Relaxed crystal structures

Zr12Sn3RuO32 (R3m), relaxed in r2SCAN:
{"group": "R3m", "cell": {"a": 14.416, "c": 8.922}, "sites": [["Zr", "9b", 0.0828, 0.9172, 0], ["Zr", "9b", 0.2499, 0.7501, 0.3317], ["Zr", "18c", 0.0001, 0.2481, 0.3307], ["Sn", "9b", 0.1661, 0.8339, 0.6681], ["Ru", "3a", 0, 0, 0.3423], ["O", "3a", 0, 0, 0.0377], ["O", "3a", 0, 0, 0.5575], ["O", "9b", 0.0712, 0.9288, 0.7619], ["O", "9b", 0.0717, 0.9283, 0.2559], ["O", "9b", 0.1661, 0.8339, 0.3718], ["O", "9b", 0.1679, 0.8321, 0.8889], ["O", "9b", 0.2399, 0.7601, 0.5897], ["O", "9b", 0.2417, 0.7583, 0.0929], ["O", "18c", 0.0186, 0.2589, 0.5894], ["O", "18c", 0.0267, 0.2636, 0.0949]]}

NiZr12Sn3O32 (I-42m), relaxed in r2SCAN:
{"group": "I-42m", "cell": {"a": 10.255, "c": 10.2}, "sites": [["Ni", "2a", 0, 0, 0], ["Zr", "8i", 0.2484, 0.2484, 0.4962], ["Zr", "16j", 0.0033, 0.2496, 0.7513], ["Sn", "2b", 0, 0, 0.5], ["Sn", "4c", 0, 0.5, 0], ["O", "8i", 0.1003, 0.1003, 0.1095], ["O", "8i", 0.1116, 0.1116, 0.6103], ["O", "8i", 0.1424, 0.1424, 0.3535], ["O", "8i", 0.152, 0.152, 0.8513], ["O", "16j", 0.1063, 0.388, 0.3851], ["O", "16j", 0.1428, 0.3501, 0.1405]]}

NiZr12Sn3O32 (I-42m), no spin, relaxed in r2SCAN:
{"group": "I-42m", "cell": {"a": 10.256, "c": 10.216}, "sites": [["Ni", "2a", 0, 0, 0], ["Zr", "8i", 0.247, 0.247, 0.4951], ["Zr", "16j", 0.0047, 0.2487, 0.7507], ["Sn", "2b", 0, 0, 0.5], ["Sn", "4c", 0, 0.5, 0], ["O", "8i", 0.0914, 0.0914, 0.1185], ["O", "8i", 0.1116, 0.1116, 0.6111], ["O", "8i", 0.1414, 0.1414, 0.356], ["O", "8i", 0.1558, 0.1558, 0.8513], ["O", "16j", 0.1034, 0.3874, 0.3833], ["O", "16j", 0.1415, 0.3457, 0.1392]]}

NiZr12Sn3O32 (Fmm2), no spin, relaxed in r2SCAN:
{"group": "Fmm2", "cell": {"a": 14.801, "b": 13.916, "c": 10.528}, "sites": [["Ni", "4a", 0, 0, 0.0404], ["Sn", "4a", 0, 0, 0.5178], ["Sn", "8b", 0.25, 0.25, 0.019], ["Zr", "8d", 0.2479, 0, 0.9887], ["Zr", "8c", 0, 0.24, -0.0094], ["Zr", "16e", 0.1266, 0.1228, 0.7442], ["Zr", "16e", 0.1247, 0.126, 0.2481], ["O", "8d", 0.1236, 0, 0.0828], ["O", "8c", 0, 0.0996, 0.9181], ["O", "8d", 0.1271, 0, 0.5889], ["O", "8c", 0, 0.1146, 0.4027], ["O", "8d", 0.1456, 0, 0.3363], ["O", "8c", 0, 0.1175, 0.6601], ["O", "8d", 0.1543, 0, 0.8342], ["O", "8c", 0, 0.1131, 0.1523], ["O", "16e", 0.2464, 0.1403, 0.397], ["O", "16e", 0.1229, 0.2508, 0.5932], ["O", "16e", 0.2488, 0.1263, 0.148], ["O", "16e", 0.0998, 0.2461, 0.8382]]}

Zr3SnO8 (Cmm2), no spin, relaxed in r2SCAN:
{"group": "Cmm2", "cell": {"a": 7.048, "b": 7.364, "c": 5.272}, "sites": [["Zr", "2a", 0, 0, 0], ["Zr", "4c", 0.25, 0.25, 0.487], ["Sn", "2b", 0, 0.5, 0.9469], ["O", "4d", 0.2523, 0, 0.6796], ["O", "4d", 0.2762, 0, 0.1811], ["O", "4e", 0, 0.207, 0.3035], ["O", "4e", 0, 0.2485, 0.7971]]}

NiZr12Sn3O32 (P1), relaxed in PBE0:
{"group": "P1", "cell": {"a": 9.246, "b": 9.469, "c": 8.748, "alpha": 107.88, "beta": 110.55, "gamma": 114.29}, "sites": [["Zr", "1a", 0.5, 0.25, 0.25], ["Zr", "1a", 0.2301, 0.7229, 0.005], ["Zr", "1a", 0.2037, 0.0057, 0.7704], ["Zr", "1a", 0.01, 0.2498, 0.7529], ["Zr", "1a", 0.7348, 0.7263, 0.5117], ["Zr", "1a", 0.7079, 0.0063, 0.2708], ["Zr", "1a", 0.0078, 0.7532, 0.2465], ["Zr", "1a", 0.7317, 0.2214, 0.0114], ["Zr", "1a", 0.7085, 0.5016, 0.7677], ["Zr", "1a", 0.5252, 0.7569, 0.758], ["Zr", "1a", 0.2281, 0.22, 0.502], ["Zr", "1a", 0.2082, 0.5048, 0.2683], ["Ni", "1a", -0.0075, 1.06, 1.056], ["Sn", "1a", 0.4896, 0.0421, 0.5412], ["Sn", "1a", 0.4908, 0.546, 0.0399], ["Sn", "1a", -0.008, 0.5436, 0.5361], ["O", "1a", 0.2014, 0.0939, 0.037], ["O", "1a", 0.771, 0.2911, 0.2993], ["O", "1a", 0.5303, -0.0322, 0.7379], ["O", "1a", 0.4638, 0.7267, -0.0359], ["O", "1a", 0.7706, 0.0244, 0.0594], ["O", "1a", 0.1741, 0.7928, 0.7972], ["O", "1a", 0.4621, -0.009, 0.1836], ["O", "1a", 0.4837, 0.1757, -0.016], ["O", "1a", 0.7193, 0.0918, 0.5353], ["O", "1a", 0.2765, 0.2951, 0.8009], ["O", "1a", 0.0383, -0.0279, 0.2199], ["O", "1a", -0.0437, 0.7179, 0.4581], ["O", "1a", 0.2435, 0.015, 0.5448], ["O", "1a", 0.6787, 0.7935, 0.2983], ["O", "1a", -0.0361, -0.0077, 0.6733], ["O", "1a", -0.011, 0.1776, 0.4806], ["O", "1a", 0.7191, 0.5935, 0.0324], ["O", "1a", 0.2749, 0.7918, 0.3019], ["O", "1a", 0.0319, 0.4669, 0.7299], ["O", "1a", -0.039, 0.2124, -0.0351], ["O", "1a", 0.2475, 0.5167, 0.0468], ["O", "1a", 0.6791, 0.2906, 0.8011], ["O", "1a", -0.0359, 0.4891, 0.1829], ["O", "1a", -0.0124, 0.6705, -0.019], ["O", "1a", 0.2217, 0.588, 0.5323], ["O", "1a", 0.791, 0.8141, 0.8144], ["O", "1a", 0.5293, 0.4689, 0.233], ["O", "1a", 0.4606, 0.2206, 0.4658], ["O", "1a", 0.7478, 0.5177, 0.5491], ["O", "1a", 0.1666, 0.2798, 0.284], ["O", "1a", 0.4653, 0.4898, 0.6785], ["O", "1a", 0.4911, 0.6789, 0.4831]]}

FeZr11Sn4O32 (P1), relaxed in r2SCAN:
{"group": "P1", "cell": {"a": 9.293, "b": 8.623, "c": 9.488, "alpha": 111.1, "beta": 114.42, "gamma": 105.43}, "sites": [["Fe", "1a", 0.4436, 0.21, 0.2371], ["Zr", "1a", 0.2748, 0.7546, 0.0036], ["Zr", "1a", 0.247, 0.0102, 0.7345], ["Zr", "1a", -0.043, 0.2413, 0.7388], ["Zr", "1a", 0.7751, 0.7616, 0.5003], ["Zr", "1a", 0.7446, 0.002, 0.2182], ["Zr", "1a", -0.0344, 0.7395, 0.2395], ["Zr", "1a", 0.7812, 0.2606, 0.0048], ["Zr", "1a", 0.735, 0.4947, 0.709], ["Zr", "1a", 0.4543, 0.7388, 0.7397], ["Zr", "1a", 0.2806, 0.2594, 0.5108], ["Zr", "1a", 0.25, 0.4991, 0.2194], ["Sn", "1a", -0.0307, -0.0315, 0.0061], ["Sn", "1a", 0.4676, -0.0316, 0.5128], ["Sn", "1a", 0.4771, 0.4757, 0.0201], ["Sn", "1a", -0.0375, 0.467, 0.5022], ["O", "1a", 0.2131, -0.0163, 0.0705], ["O", "1a", 0.8221, 0.2707, 0.235], ["O", "1a", 0.5165, 0.0497, 0.7696], ["O", "1a", 0.4923, 0.7126, 0.0008], ["O", "1a", 0.7208, -0.0462, -0.0316], ["O", "1a", 0.2996, 0.8283, 0.815], ["O", "1a", 0.5249, 0.0381, 0.2018], ["O", "1a", 0.4014, 0.2246, 0.0182], ["O", "1a", 0.7056, -0.0198, 0.5681], ["O", "1a", 0.3225, 0.2814, 0.7476], ["O", "1a", 0.0231, 0.0571, 0.2648], ["O", "1a", -0.0122, 0.7054, 0.4971], ["O", "1a", 0.2187, -0.0378, 0.481], ["O", "1a", 0.8108, 0.8337, 0.3113], ["O", "1a", 0.0268, 0.0314, 0.7026], ["O", "1a", -0.1019, 0.2122, 0.4972], ["O", "1a", 0.7095, 0.4775, 0.0665], ["O", "1a", 0.3076, 0.7803, 0.2387], ["O", "1a", 0.0101, 0.5506, 0.7573], ["O", "1a", -0.0026, 0.2086, -0.001], ["O", "1a", 0.2166, 0.4639, -0.0295], ["O", "1a", 0.8037, 0.3316, 0.814], ["O", "1a", 0.0329, 0.5278, 0.2049], ["O", "1a", -0.0951, 0.7135, -0.0025], ["O", "1a", 0.2018, 0.4731, 0.5585], ["O", "1a", 0.8197, 0.7695, 0.7332], ["O", "1a", 0.5194, 0.5957, 0.2699], ["O", "1a", 0.4919, 0.2065, 0.5082], ["O", "1a", 0.6885, 0.4324, 0.4431], ["O", "1a", 0.3276, 0.3276, 0.3105], ["O", "1a", 0.527, 0.5304, 0.704], ["O", "1a", 0.4008, 0.711, 0.5]]}

Zr3SnO8 (P1), no spin, relaxed in r2SCAN:
{"group": "P1", "cell": {"a": 5.425, "b": 5.121, "c": 8.573, "alpha": 125.03, "beta": 123.83, "gamma": 90.31}, "sites": [["Zr", "1a", 0.4436, 0.21, 0.2371], ["Zr", "1a", 0.5556, 0.6824, 0.7752], ["Zr", "1a", 0.945, 0.64, 0.2313], ["Sn", "1a", 0.0688, 0.2232, 0.7626], ["O", "1a", 0.0115, 0.8201, 0.088], ["O", "1a", 0.1916, 0.1993, 0.5644], ["O", "1a", 0.3345, 0.5993, 0.453], ["O", "1a", 0.4863, 0.7302, 0.0493], ["O", "1a", 0.4947, 0.1457, 0.9641], ["O", "1a", 0.7075, 0.3282, 0.5851], ["O", "1a", 0.8293, 0.6825, 0.4492], ["O", "1a", 0.9973, 0.1924, 0.9635]]}

Zr12Sn3MoO32 (I-43m), relaxed in r2SCAN:
{"group": "I-43m", "cell": {"a": 10.238}, "sites": [["Zr", "24g", 0.249, 0.249, 0.0008], ["Sn", "6b", 0, 0.5, 0.5], ["Mo", "2a", 0, 0, 0], ["O", "8c", 0.1107, 0.1107, 0.1107], ["O", "8c", 0.3598, 0.3598, 0.3598], ["O", "24g", 0.1106, 0.1106, 0.6123], ["O", "24g", 0.1452, 0.1452, 0.356]]}

CuZr12Sn3O32 (I-43m), relaxed in r2SCAN:
{"group": "I-43m", "cell": {"a": 10.237}, "sites": [["Cu", "2a", 0, 0, 0], ["Zr", "24g", 0.2498, 0.2498, 0.0034], ["Sn", "6b", 0, 0.5, 0.5], ["O", "8c", 0.1508, 0.1508, 0.1508], ["O", "8c", 0.3948, 0.3948, 0.3948], ["O", "24g", 0.1127, 0.1127, 0.3923], ["O", "24g", 0.1421, 0.1421, 0.6486]]}

Zr12Sn3VO32 (I-42m), relaxed in r2SCAN:
{"group": "I-42m", "cell": {"a": 10.248, "c": 10.2}, "sites": [["Zr", "8i", 0.2491, 0.2491, 0.0027], ["Zr", "16j", 0.0024, 0.2493, 0.749], ["Sn", "2a", 0, 0, 0], ["Sn", "4c", 0, 0.5, 0], ["V", "2b", 0, 0, 0.5], ["O", "8i", 0.1, 0.1, 0.3905], ["O", "8i", 0.111, 0.111, 0.8885], ["O", "8i", 0.1433, 0.1433, 0.1453], ["O", "8i", 0.1497, 0.1497, 0.646], ["O", "16j", 0.1074, 0.3885, 0.1144], ["O", "16j", 0.1435, 0.351, 0.3585]]}

Zr12TiSn3O32 (I-43m), relaxed in r2SCAN:
{"group": "I-43m", "cell": {"a": 10.233}, "sites": [["Zr", "24g", 0.2496, 0.2496, 0.0017], ["Ti", "2a", 0, 0, 0], ["Sn", "6b", 0, 0.5, 0.5], ["O", "8c", 0.1472, 0.1472, 0.1472], ["O", "8c", 0.395, 0.395, 0.395], ["O", "24g", 0.1119, 0.1119, 0.3904], ["O", "24g", 0.1433, 0.1433, 0.6467]]}
